Relaxed structures from a DFT study of one Kr atom in amorphous SiOCN with 11% H (modelled as Si40O40N18C10H14)

They can include metastable forms, forms that only their symmetry keeps from distorting, and reference structures, such as a clean host or a free molecule. Many lattices were held, and may come from another functional. Learned potentials proposed many of the starting structures, and made any amorphous part.

A cell of the film with one added Kr (10 C, 14 H, 1 Kr, 18 N, 40 O and 40 Si atoms), relaxed in r2SCAN+rVV10:
123
Lattice="11.6475 0.0188 0.1176 0.0186 11.5256 -0.0268 0.1177 -0.0266 11.4698" pbc="T T T"
O 2.374 11.371 0.009
O 0.139 4.119 0.335
H 6.24 3.096 0.373
Si 7.43 5.046 0.416
N 4.079 5.798 0.378
Si 5.235 7.091 0.609
C 9.303 5.11 0.739
O 11.593 6.92 0.735
O 7.441 9.303 0.722
Si 8.045 7.809 0.758
O 0.079 0.775 0.886
Si 10.331 3.565 0.943
Si 8.101 10.792 0.943
N 6.844 6.573 1.014
H 3.69 8.889 1.004
N 6.6 3.678 1.138
Si 11.225 10.79 1.272
C 4.413 8.381 1.651
Si 3.409 5.135 1.832
O 1.794 5.264 1.811
N 9.626 10.485 1.826
Si 0.71 6.488 2.037
H 5.126 9.152 1.954
O 7.185 0.061 2.06
O 4.02 3.658 2.121
N 9.049 7.661 2.124
O 0.678 10.244 2.189
Si 9.381 5.995 2.392
Si 5.593 3.352 2.524
H 11.282 2.197 2.759
C 10.563 3.023 2.769
N 1.681 7.763 2.805
Si 9.502 9.117 2.902
Si 3.441 7.677 3.049
O 5.66 1.821 3.076
H 9.618 2.597 3.144
O 3.854 6.091 3.063
O 8.286 5.174 3.279
C 10.964 5.995 3.271
Si 6.391 0.394 3.439
Si 0.825 9.159 3.364
Kr 2.348 1.329 3.541
O 5.348 10.675 3.665
O 5.924 4.359 3.762
N 10.862 8.781 3.894
O 8.25 9.321 3.924
Si 11.08 4.341 4.055
Si 7.033 5.393 4.281
O 6.683 6.994 4.288
H 1.789 3.998 4.37
Si 10.66 7.241 4.642
N 3.885 8.34 4.561
O 1.557 9.918 4.58
H 8.481 0.342 4.716
N 0.927 4.295 4.819
Si 7.704 8.141 4.92
Si 4.934 9.693 4.912
C 7.44 0.559 4.998
H 7.419 1.608 5.331
O 10.054 4.474 5.351
N 9.103 7.124 5.431
O 0.171 6.914 5.604
O 7.507 4.999 5.804
O 2.627 6.125 5.839
Si 1.098 5.604 5.926
C 6.562 9.238 5.928
Si 3.352 7.552 6.046
Si 2.227 10.164 6.013
N 3.91 10.578 5.993
Si 9.04 5.468 6.154
Si 7.066 11.038 6.487
O 4.737 7.212 6.784
O 1.373 11.363 6.76
N 2.34 8.662 6.929
O 5.768 0.215 7.325
Si 5.943 8.175 7.29
H 3.611 2.019 7.399
O 0.662 5.226 7.435
Si 4.539 10.727 7.601
O 8.183 11.066 7.66
N 9.53 5.254 7.786
H 2.241 3.041 7.879
C 2.817 2.146 8.149
O 6.863 7.064 8.105
Si 1.797 0.568 8.22
N 5.3 9.333 8.346
H 8.917 5.731 8.451
Si 11.063 4.987 8.556
Si 2.311 9.118 8.587
C 3.088 10.853 8.745
O 9.517 1.434 8.879
O 0.755 9.237 8.986
O 4.675 5.77 9.082
Si 8.864 11.458 9.074
O 9.988 10.291 9.185
N 11.556 3.492 9.327
Si 6.19 6.339 9.421
C 0.433 0.587 9.557
H 7.294 4.299 9.598
O 3.192 8.232 9.649
Si 10.76 2.015 9.753
O 11.054 6.035 9.813
Si 11.469 10.377 9.792
Si 3.5 2.338 9.887
Si 4.752 8.786 9.852
O 2.208 4.963 10.082
O 4.423 3.592 10.249
N 7.166 5.136 10.169
Si 3.833 5.108 10.304
O 4.454 1.104 10.366
Si 3.719 11.198 10.429
Si 1.117 3.806 10.473
N 5.762 7.618 10.491
H 6.916 11.247 10.592
C 7.937 0.07 10.754
H 7.853 1.149 10.942
N 2.069 2.427 10.892
O 4.754 10.059 10.88
O 9.232 7.522 10.993
Si 1.306 0.917 11.166
O 10.109 2.361 11.27
Si 10.427 6.398 11.261
O 11.45 9.957 11.352

A cell of the film with one added Kr (10 C, 14 H, 1 Kr, 18 N, 40 O and 40 Si atoms), relaxed in r2SCAN+rVV10:
123
Lattice="11.6475 0.0188 0.1176 0.0186 11.5256 -0.0268 0.1177 -0.0266 11.4698" pbc="T T T"
O 2.368 11.37 0.002
O 0.138 4.125 0.331
H 6.224 3.118 0.379
Si 7.428 5.056 0.445
N 4.08 5.791 0.393
Si 5.232 7.091 0.62
C 9.305 5.114 0.746
O 11.592 6.924 0.734
O 7.438 9.309 0.726
Si 8.043 7.815 0.767
O 0.073 0.781 0.879
Si 10.332 3.568 0.943
Si 8.096 10.799 0.941
N 6.84 6.584 1.039
H 3.685 8.89 1.008
N 6.584 3.687 1.154
Si 11.222 10.796 1.266
C 4.408 8.383 1.655
Si 3.404 5.128 1.845
O 1.79 5.265 1.816
N 9.624 10.494 1.822
Si 0.71 6.494 2.035
H 5.122 9.153 1.957
O 7.178 0.069 2.056
N 9.054 7.668 2.128
O 4 3.646 2.151
O 0.68 10.257 2.181
Si 9.389 6.002 2.393
Si 5.58 3.347 2.539
H 11.32 2.216 2.752
C 10.58 3.025 2.767
N 1.681 7.771 2.802
Si 9.507 9.127 2.901
Si 3.438 7.677 3.05
O 5.649 1.818 3.096
H 9.648 2.574 3.145
O 3.849 6.09 3.07
O 8.29 5.174 3.269
C 10.969 6.002 3.273
Si 6.387 0.389 3.441
Si 0.832 9.174 3.354
O 5.349 10.665 3.664
O 5.923 4.363 3.769
N 10.87 8.793 3.891
O 8.254 9.333 3.924
Si 11.082 4.345 4.053
Si 7.035 5.407 4.264
O 6.689 7.007 4.26
H 1.791 4.002 4.36
Si 10.67 7.253 4.637
N 3.884 8.334 4.562
O 1.572 9.95 4.557
H 8.48 0.301 4.705
N 0.929 4.286 4.818
Si 7.707 8.145 4.91
Si 4.933 9.686 4.911
C 7.445 0.536 4.994
H 7.449 1.585 5.325
O 10.055 4.48 5.348
N 9.112 7.14 5.424
O 0.175 6.913 5.602
O 7.514 5.038 5.786
O 2.627 6.117 5.835
Si 1.098 5.599 5.924
C 6.562 9.221 5.928
Si 3.35 7.544 6.043
Si 2.225 10.165 6.003
N 3.906 10.572 5.987
Si 9.048 5.487 6.145
Si 7.07 11.012 6.483
O 4.735 7.193 6.778
O 1.371 11.362 6.754
N 2.334 8.657 6.919
O 5.765 0.165 7.32
Si 5.941 8.154 7.29
H 3.601 2.01 7.395
O 0.661 5.226 7.434
Si 4.528 10.698 7.598
O 8.187 11.064 7.655
Kr 6.515 2.989 7.782
N 9.532 5.275 7.779
H 2.233 3.034 7.878
C 2.812 2.141 8.149
O 6.861 7.05 8.113
Si 1.792 0.562 8.217
N 5.284 9.306 8.344
H 8.929 5.775 8.437
Si 11.06 4.993 8.554
Si 2.298 9.108 8.58
C 3.079 10.841 8.74
O 9.516 1.433 8.877
O 0.741 9.232 8.975
O 4.682 5.756 9.098
Si 8.858 11.459 9.073
O 9.977 10.289 9.194
N 11.55 3.495 9.323
Si 6.194 6.335 9.437
C 0.427 0.584 9.551
H 7.396 4.353 9.622
O 3.174 8.22 9.645
Si 10.757 2.016 9.75
O 11.048 6.04 9.813
Si 11.463 10.375 9.789
Si 3.495 2.334 9.888
Si 4.736 8.77 9.853
O 2.207 4.965 10.084
N 7.189 5.165 10.202
O 4.411 3.584 10.28
Si 3.832 5.103 10.319
O 4.449 1.095 10.356
Si 3.711 11.19 10.422
Si 1.114 3.808 10.469
N 5.752 7.613 10.5
H 6.906 11.248 10.589
C 7.926 0.075 10.75
H 7.837 1.154 10.935
N 2.06 2.425 10.886
O 4.741 10.048 10.874
O 9.229 7.527 11
Si 1.301 0.916 11.159
O 10.106 2.367 11.267
Si 10.423 6.401 11.262
O 11.451 9.956 11.35

A cell of the film with one added Kr (10 C, 14 H, 1 Kr, 18 N, 40 O and 40 Si atoms), relaxed in r2SCAN+rVV10:
123
Lattice="11.6475 0.0188 0.1176 0.0186 11.5256 -0.0268 0.1177 -0.0266 11.4698" pbc="T T T"
O 2.358 11.366 0.018
H 6.245 3.094 0.344
O 0.14 4.126 0.333
Si 7.438 5.046 0.408
N 4.092 5.784 0.383
Si 5.244 7.084 0.611
C 9.313 5.117 0.727
O 11.602 6.927 0.721
O 7.447 9.307 0.722
Si 8.054 7.813 0.754
O 0.066 0.783 0.892
Si 10.334 3.571 0.941
N 6.856 6.572 1.011
H 3.727 8.907 1.023
Si 8.095 10.798 0.953
N 6.597 3.673 1.115
Si 11.218 10.798 1.281
C 4.434 8.373 1.664
Si 3.412 5.131 1.837
O 1.799 5.274 1.802
N 9.622 10.5 1.837
Si 0.722 6.504 2.024
H 5.164 9.123 1.977
O 7.175 0.061 2.072
O 4.01 3.649 2.134
N 9.061 7.674 2.119
O 0.681 10.266 2.192
Si 9.407 6.009 2.375
Si 5.595 3.353 2.505
H 11.318 2.217 2.747
C 10.582 3.031 2.764
N 1.692 7.78 2.796
Si 9.509 9.127 2.906
O 5.658 1.833 3.086
H 9.65 2.588 3.15
O 3.848 6.087 3.072
Si 3.448 7.678 3.053
O 8.321 5.182 3.261
C 10.983 6.009 3.26
Si 0.838 9.177 3.359
Si 6.382 0.402 3.451
O 5.955 4.395 3.701
O 5.338 10.684 3.675
N 10.876 8.793 3.892
O 8.26 9.334 3.931
Si 11.101 4.351 4.04
Si 7.064 5.412 4.247
H 1.816 4.013 4.342
O 6.704 7.009 4.271
Si 10.677 7.252 4.635
N 3.884 8.342 4.565
O 1.574 9.95 4.566
H 8.469 0.355 4.734
N 0.951 4.289 4.799
Si 7.714 8.153 4.924
Si 4.927 9.699 4.919
C 7.426 0.568 5.013
H 7.401 1.617 5.347
O 10.088 4.491 5.344
N 9.122 7.141 5.429
O 0.182 6.908 5.598
O 7.545 5.014 5.764
O 2.632 6.126 5.836
Si 1.107 5.594 5.917
C 6.559 9.241 5.932
Si 3.347 7.555 6.048
Si 2.218 10.165 6.016
N 3.901 10.58 6.003
Si 9.067 5.482 6.14
Si 7.053 11.043 6.5
Kr 4.971 3.776 6.564
O 4.732 7.216 6.787
O 1.347 11.345 6.773
N 2.326 8.658 6.928
O 5.753 0.213 7.342
Si 5.939 8.178 7.293
H 3.545 1.901 7.426
O 0.667 5.206 7.422
Si 4.524 10.723 7.614
O 8.17 11.066 7.672
N 9.538 5.254 7.775
H 2.222 2.994 7.862
O 6.858 7.063 8.103
Si 1.756 0.535 8.244
C 2.767 2.094 8.171
H 8.921 5.728 8.439
N 5.291 9.33 8.353
Si 11.068 4.981 8.547
Si 2.294 9.103 8.591
C 3.067 10.833 8.756
O 9.506 1.431 8.886
O 0.738 9.225 8.997
O 4.671 5.779 9.096
Si 8.851 11.457 9.086
O 9.966 10.281 9.203
N 11.551 3.486 9.328
Si 6.19 6.343 9.424
C 0.406 0.571 9.576
H 7.293 4.301 9.589
O 3.182 8.213 9.646
Si 10.751 2.011 9.758
O 11.063 6.037 9.799
Si 11.449 10.361 9.81
Si 3.481 2.32 9.887
Si 4.739 8.776 9.855
O 2.207 4.96 10.084
O 4.41 3.579 10.226
N 7.171 5.138 10.161
Si 3.833 5.099 10.307
O 4.438 1.09 10.369
Si 3.7 11.186 10.437
Si 1.115 3.803 10.473
N 5.763 7.619 10.495
H 6.904 11.258 10.608
C 7.926 0.079 10.767
N 2.059 2.422 10.901
O 4.733 10.045 10.888
H 7.846 1.158 10.953
O 9.239 7.526 10.986
Si 1.294 0.915 11.174
Si 10.436 6.401 11.246
O 10.103 2.366 11.273
O 11.438 9.945 11.37

A cell of the film with one added Kr (10 C, 14 H, 1 Kr, 18 N, 40 O and 40 Si atoms), relaxed in r2SCAN+rVV10:
123
Lattice="11.6475 0.0188 0.1176 0.0186 11.5256 -0.0268 0.1177 -0.0266 11.4698" pbc="T T T"
O 2.358 11.381 0.022
O 0.126 4.144 0.327
H 6.217 3.103 0.386
Si 7.411 5.052 0.433
N 4.065 5.799 0.391
Si 5.219 7.094 0.622
C 9.287 5.124 0.746
O 11.574 6.941 0.733
O 7.421 9.314 0.733
Si 8.027 7.821 0.767
O 0.063 0.795 0.894
Si 10.323 3.586 0.944
N 6.829 6.581 1.029
H 3.672 8.889 1.014
Si 8.074 10.805 0.954
N 6.567 3.688 1.153
Si 11.202 10.813 1.282
C 4.396 8.384 1.662
Si 3.383 5.144 1.844
O 1.77 5.288 1.813
N 9.603 10.507 1.838
Si 0.691 6.516 2.037
H 5.108 9.157 1.961
O 7.149 0.072 2.066
O 3.976 3.662 2.148
N 9.035 7.679 2.131
O 0.657 10.273 2.2
Si 9.366 6.012 2.397
Si 5.555 3.356 2.536
H 11.299 2.233 2.755
C 10.567 3.049 2.762
N 1.664 7.789 2.811
Si 9.487 9.135 2.912
O 5.604 1.822 3.08
H 9.631 2.608 3.139
O 3.827 6.099 3.076
Si 3.421 7.687 3.06
O 8.271 5.187 3.282
C 10.95 6.021 3.272
Si 6.339 0.397 3.44
Si 0.813 9.188 3.373
O 5.312 10.664 3.66
O 5.905 4.366 3.769
N 10.849 8.805 3.906
O 8.233 9.334 3.934
Si 11.074 4.366 4.05
Si 7.017 5.401 4.284
O 6.67 7.003 4.297
H 1.786 4.025 4.355
Si 10.65 7.261 4.649
N 3.868 8.342 4.575
O 1.558 9.96 4.578
H 8.408 0.304 4.685
N 0.923 4.311 4.809
Si 7.69 8.152 4.929
Si 4.922 9.692 4.922
C 7.385 0.555 4.994
H 7.408 1.608 5.314
O 10.052 4.512 5.347
N 9.092 7.142 5.44
O 0.167 6.93 5.604
Kr 10.674 1.352 5.824
O 7.497 5.009 5.805
Si 1.085 5.613 5.927
O 2.617 6.126 5.855
C 6.548 9.243 5.939
Si 2.23 10.165 6.019
N 3.91 10.582 6.008
Si 3.342 7.551 6.06
Si 9.028 5.485 6.157
Si 7.043 11.049 6.497
O 4.729 7.214 6.795
O 1.391 11.352 6.787
N 2.331 8.665 6.939
Si 5.932 8.178 7.303
O 5.754 0.222 7.355
H 3.61 2.018 7.415
O 0.639 5.23 7.432
Si 4.529 10.729 7.621
O 8.172 11.086 7.66
N 9.511 5.256 7.788
H 2.237 3.041 7.891
O 6.853 7.068 8.118
Si 1.796 0.57 8.241
C 2.815 2.148 8.164
N 5.29 9.334 8.362
H 8.891 5.72 8.457
Si 11.044 4.994 8.557
Si 2.296 9.123 8.599
C 3.081 10.854 8.767
O 9.491 1.447 8.906
O 0.741 9.245 9
O 4.665 5.772 9.092
Si 8.843 11.468 9.083
O 9.973 10.306 9.189
N 11.542 3.499 9.327
Si 6.178 6.344 9.434
C 0.42 0.596 9.565
H 7.272 4.299 9.617
O 3.177 8.235 9.66
Si 10.746 2.025 9.762
O 11.032 6.044 9.814
Si 11.453 10.389 9.802
Si 3.492 2.342 9.902
Si 4.738 8.788 9.866
O 2.199 4.97 10.079
N 7.151 5.14 10.184
O 4.415 3.597 10.264
Si 3.823 5.112 10.314
O 4.443 1.108 10.388
Si 3.708 11.202 10.45
Si 1.106 3.816 10.471
N 5.747 7.62 10.504
H 6.892 11.248 10.598
C 7.911 0.076 10.761
H 7.822 1.155 10.944
N 2.055 2.437 10.899
O 4.74 10.059 10.899
O 9.21 7.535 10.998
Si 1.293 0.928 11.176
O 10.099 2.378 11.279
Si 10.407 6.411 11.262
O 11.424 9.975 11.364

A cell of the film with one added Kr (10 C, 14 H, 1 Kr, 18 N, 40 O and 40 Si atoms), relaxed in r2SCAN+rVV10:
123
Lattice="11.8071 -0.0246 -0.1788 -0.0242 11.4162 0.0065 -0.1796 0.0069 11.4107" pbc="T T T"
O 10.581 7.382 -0.143
O 5.897 7.726 -0.052
Si 10.048 10.134 -0.097
Si 5.218 6.212 -0.03
C 0.742 0.799 0.053
C 2.255 3.485 0.054
Si 9.022 7.56 0.296
Si 7.713 4.77 0.351
C 3.329 6.583 0.356
Si 10.785 3.934 0.471
H 3.814 10.599 0.514
N 1.538 9.35 0.642
C 4.27 9.618 0.627
O 4.033 1.295 0.77
Si 1.286 2.336 1.108
N 6.114 5.101 1.062
Si 2.957 8.421 1.127
Si 2.648 5.114 1.328
H 5.127 9.696 1.307
C 9.195 4.326 1.385
N 10.851 10.024 1.421
Si 0.694 10.672 1.375
O 11.761 3.082 1.508
H 9.054 3.38 1.924
N 9.186 7.698 1.988
H 9.308 5.118 2.138
Si 3.876 1.662 2.336
O 2.317 2.216 2.401
Si 5.405 4.258 2.426
O 3.868 4.773 2.385
H 0.329 5.402 2.384
H 8.337 7.839 2.533
Si 10.465 8.739 2.509
O 5.152 2.63 2.569
C 1.371 5.534 2.667
O 2.702 8.097 2.698
O 1.283 11.095 2.841
O 0.021 7.941 2.916
Si 1.436 7.269 3.306
O 3.813 0.44 3.394
H 1.578 4.804 3.46
H 8.396 1.774 3.623
Kr 5.829 8.195 3.719
N 6.384 4.444 3.794
O 9.896 9.262 3.943
H 9.29 3.236 4.037
H 6.705 5.39 4
Si 2.355 0.05 4.076
C 8.612 2.473 4.445
H 1.676 2.306 4.582
O 10.365 0.272 4.891
O 1.573 7.556 4.911
O 2.569 10.076 4.899
Si 7.061 3.368 4.978
C 1.698 1.398 5.2
Si 10.439 10.102 5.204
H 0.64 1.143 5.338
Si 1.601 9.015 5.636
Si 9.554 1.467 5.676
O 6.026 2.321 5.691
H 8.848 7.575 5.709
O 0.134 9.681 5.695
O 7.526 4.424 6.089
H 0.741 6.334 6.165
N 8.105 7.103 6.215
O 9.499 9.76 6.479
O 10.686 2.251 6.559
O 9.971 5.055 6.627
O 8.497 0.723 6.674
Si 8.426 5.514 6.811
Si 2.338 1.941 6.883
N 0.765 5.684 6.943
N 6.823 9.772 6.946
O 3.9 1.569 7.027
O 2.384 3.566 7.058
O 5.598 7.351 7.138
O 2.067 8.714 7.13
Si 5.452 1.968 7.171
Si 7.055 8.067 7.174
Si 8.323 10.623 7.214
O 3.585 5.898 7.255
Si 2.221 5.087 7.582
Si 11.22 5.169 7.657
O 4.062 10.294 7.759
O 6.07 0.65 7.887
Si 11.513 2.139 7.96
N 1.218 1.33 8.109
O 5.819 3.208 8.144
Si 5.64 10.512 8.051
Si 4.604 6.701 8.254
O 7.996 5.378 8.364
Si 2.873 9.351 8.367
N -0.027 3.762 8.728
O 10.683 6.246 8.777
N 7.583 7.918 8.825
O 8.481 10.513 8.828
O 10.666 1.176 8.959
N 2.104 5.309 9.307
C 3.694 7.993 9.286
N 1.768 10.22 9.399
Si 7.316 6.37 9.455
Si 1.636 0.513 9.632
Si 5.845 3.907 9.596
C 5.526 5.725 9.578
Si 7.623 9.398 9.677
N 5.959 9.917 9.657
O 3.087 1.232 9.835
Si 1 4.262 10.123
Si 2.438 6.832 10.074
N 0.882 7.583 10.098
Si 11.312 6.572 10.238
O 11.048 9.803 10.19
Si 0.768 9.246 10.442
O 4.729 3.165 10.496
O 7.219 3.745 10.511
Si 4.864 8.899 10.535
Si 10.639 1.259 10.581
O 10.167 2.781 10.839
Si 3.468 2.329 10.961
N 8.001 6.266 11.02
O 9.479 0.28 11.126
N 8.474 9.158 11.128
N -0.171 5.084 11.169

A cell of the film with one added Kr (10 C, 14 H, 1 Kr, 18 N, 40 O and 40 Si atoms), relaxed in r2SCAN+rVV10:
123
Lattice="11.8071 -0.0246 -0.1788 -0.0242 11.4162 0.0065 -0.1796 0.0069 11.4107" pbc="T T T"
O 10.578 7.38 -0.141
O 5.899 7.719 -0.055
Si 10.049 10.133 -0.097
C 2.253 3.482 0.048
Si 5.217 6.207 -0.035
C 0.743 0.797 0.052
Si 7.714 4.769 0.344
Si 9.018 7.561 0.292
C 3.328 6.577 0.355
Si 10.785 3.933 0.47
N 1.544 9.35 0.646
C 4.28 9.602 0.643
H 3.841 10.593 0.554
O 4.033 1.293 0.769
Si 1.286 2.334 1.105
N 6.116 5.098 1.057
Si 2.959 8.414 1.132
Si 2.648 5.107 1.326
H 5.136 9.643 1.326
C 9.195 4.329 1.38
N 10.851 10.023 1.422
Si 0.694 10.672 1.375
O 11.761 3.08 1.506
H 9.053 3.387 1.928
N 9.181 7.704 1.986
H 9.307 5.126 2.129
Si 3.877 1.662 2.334
O 2.319 2.218 2.398
Si 5.409 4.251 2.419
O 3.871 4.759 2.374
H 0.338 5.379 2.41
H 8.335 7.862 2.531
Si 10.478 8.728 2.501
O 5.16 2.622 2.566
C 1.383 5.521 2.679
O 2.717 8.085 2.706
O 1.278 11.097 2.843
O 0.032 7.918 2.869
Kr 7.008 10.729 3.184
Si 1.441 7.262 3.304
O 3.806 0.444 3.396
H 1.609 4.794 3.469
H 8.459 1.854 3.589
N 6.383 4.446 3.789
H 6.696 5.394 3.997
O 9.946 9.23 3.954
Si 2.349 0.053 4.078
H 9.314 3.304 4.105
C 8.636 2.512 4.451
H 1.667 2.308 4.582
O 10.348 0.268 4.874
O 1.542 7.57 4.907
O 2.565 10.079 4.9
Si 7.063 3.375 4.975
C 1.691 1.401 5.2
Si 10.445 10.103 5.207
H 0.635 1.144 5.341
Si 1.597 9.023 5.643
Si 9.553 1.469 5.669
O 6.034 2.317 5.684
H 8.861 7.593 5.742
O 0.141 9.712 5.735
O 7.508 4.436 6.09
H 0.734 6.337 6.165
N 8.091 7.111 6.197
O 9.486 9.761 6.47
O 10.69 2.241 6.556
O 9.963 5.064 6.623
O 8.492 0.727 6.664
Si 8.417 5.523 6.804
Si 2.337 1.942 6.881
N 0.758 5.684 6.94
N 6.812 9.776 6.944
O 3.901 1.574 7.015
O 2.38 3.566 7.058
O 5.591 7.35 7.132
O 2.078 8.705 7.129
Si 5.453 1.969 7.163
Si 7.043 8.071 7.166
Si 8.313 10.627 7.206
O 3.578 5.9 7.254
Si 2.215 5.088 7.58
Si 11.213 5.169 7.655
O 4.056 10.3 7.765
O 6.067 0.654 7.888
Si 11.513 2.137 7.959
N 1.22 1.33 8.11
O 5.818 3.211 8.136
Si 5.634 10.516 8.053
Si 4.6 6.701 8.251
O 7.995 5.385 8.359
Si 2.873 9.349 8.37
N -0.033 3.762 8.725
O 10.681 6.246 8.778
N 7.577 7.922 8.818
O 8.476 10.517 8.82
O 10.667 1.174 8.959
N 2.099 5.31 9.305
C 3.694 7.993 9.289
Si 7.312 6.374 9.45
N 1.766 10.218 9.398
Si 1.636 0.51 9.631
Si 5.844 3.906 9.59
C 5.524 5.724 9.572
Si 7.621 9.402 9.671
N 5.956 9.92 9.66
O 3.089 1.226 9.834
Si 0.997 4.261 10.12
Si 2.436 6.831 10.075
N 0.881 7.582 10.101
Si 11.311 6.571 10.239
O 11.049 9.801 10.193
Si 0.77 9.244 10.446
O 4.729 3.162 10.489
O 7.22 3.745 10.502
Si 4.865 8.897 10.539
Si 10.64 1.257 10.581
O 10.168 2.78 10.839
Si 3.469 2.326 10.957
N 8 6.267 11.014
O 9.479 0.279 11.126
N 8.473 9.159 11.122
N -0.171 5.083 11.169

A cell of the film with one added Kr (10 C, 14 H, 1 Kr, 18 N, 40 O and 40 Si atoms), relaxed in r2SCAN+rVV10:
123
Lattice="11.8071 -0.0246 -0.1788 -0.0242 11.4162 0.0065 -0.1796 0.0069 11.4107" pbc="T T T"
O 10.597 7.367 -0.141
O 5.914 7.711 -0.051
Si 10.064 10.117 -0.093
Si 5.235 6.197 -0.032
C 0.758 0.784 0.057
C 2.271 3.471 0.057
Si 7.727 4.752 0.347
Si 9.037 7.543 0.297
C 3.347 6.569 0.357
Si 10.799 3.918 0.472
H 3.831 10.587 0.514
N 1.554 9.335 0.645
C 4.287 9.606 0.627
O 4.059 1.29 0.774
Si 1.301 2.322 1.11
N 6.13 5.084 1.058
Si 2.974 8.408 1.127
Si 2.668 5.1 1.331
H 5.143 9.683 1.308
C 9.207 4.308 1.382
N 10.867 10.005 1.425
Si 0.709 10.656 1.379
O -0.031 3.093 1.689
H 9.063 3.361 1.92
N 9.201 7.68 1.99
H 9.317 5.098 2.138
Si 3.893 1.651 2.341
O 2.333 2.201 2.403
Si 5.426 4.244 2.426
O 3.889 4.761 2.386
H 0.349 5.387 2.387
H 8.354 7.819 2.537
Si 10.48 8.721 2.513
O 5.166 2.619 2.584
C 1.391 5.52 2.67
O 2.718 8.086 2.698
O 1.297 11.08 2.846
O 0.037 7.926 2.929
Si 1.457 7.254 3.31
O 3.826 0.426 3.396
H 1.6 4.79 3.463
H 8.422 1.758 3.621
Kr 5.82 8.123 3.714
N 6.421 4.428 3.783
O 9.907 9.246 3.945
H 9.315 3.219 4.04
H 6.767 5.368 3.971
Si 2.369 0.038 4.08
C 8.637 2.455 4.445
H 1.705 2.297 4.585
O 10.389 0.252 4.896
O 1.608 7.539 4.913
O 2.584 10.066 4.906
Si 7.085 3.352 4.974
C 1.714 1.389 5.201
Si 10.456 10.081 5.206
H 0.653 1.144 5.334
Si 1.621 8.998 5.639
Si 9.576 1.449 5.676
O 6.043 2.309 5.684
H 8.87 7.564 5.722
O 0.148 9.652 5.695
O 7.549 4.406 6.086
H 0.761 6.321 6.169
N 8.119 7.088 6.213
O 9.515 9.743 6.482
O 10.705 2.235 6.561
O 9.99 5.044 6.627
O 8.516 0.707 6.674
Si 8.444 5.5 6.81
Si 2.355 1.926 6.886
N 0.783 5.668 6.944
N 6.839 9.759 6.946
O 3.918 1.556 7.023
O 2.403 3.55 7.066
O 5.612 7.34 7.138
O 2.084 8.699 7.134
Si 5.47 1.955 7.165
Si 7.07 8.053 7.173
Si 8.339 10.609 7.215
O 3.6 5.885 7.258
Si 2.238 5.072 7.585
Si 11.237 5.154 7.658
O 4.077 10.282 7.762
O 6.087 0.638 7.882
Si 11.531 2.123 7.963
N 1.237 1.314 8.112
O 5.837 3.197 8.136
Si 5.656 10.5 8.051
Si 4.62 6.689 8.255
O 8.012 5.363 8.362
Si 2.89 9.338 8.37
N -0.01 3.747 8.729
O 10.701 6.231 8.778
N 7.601 7.904 8.825
O 8.497 10.5 8.829
O 10.685 1.159 8.962
N 2.119 5.295 9.31
C 3.711 7.98 9.288
N 1.784 10.205 9.402
Si 7.333 6.356 9.453
Si 1.652 0.497 9.636
Si 5.86 3.894 9.59
C 5.543 5.713 9.576
Si 7.639 9.384 9.678
N 5.976 9.904 9.657
O 3.103 1.213 9.842
Si 1.016 4.248 10.126
Si 2.454 6.818 10.075
N 0.899 7.568 10.1
Si 11.328 6.557 10.24
O 11.063 9.788 10.193
Si 0.783 9.231 10.445
O 4.737 3.156 10.482
O 7.233 3.729 10.505
Si 4.881 8.885 10.536
Si 10.656 1.242 10.584
O 10.184 2.764 10.841
Si 3.485 2.316 10.962
N 8.017 6.25 11.019
O 9.496 0.264 11.13
N 8.49 9.142 11.129
N -0.156 5.069 11.171
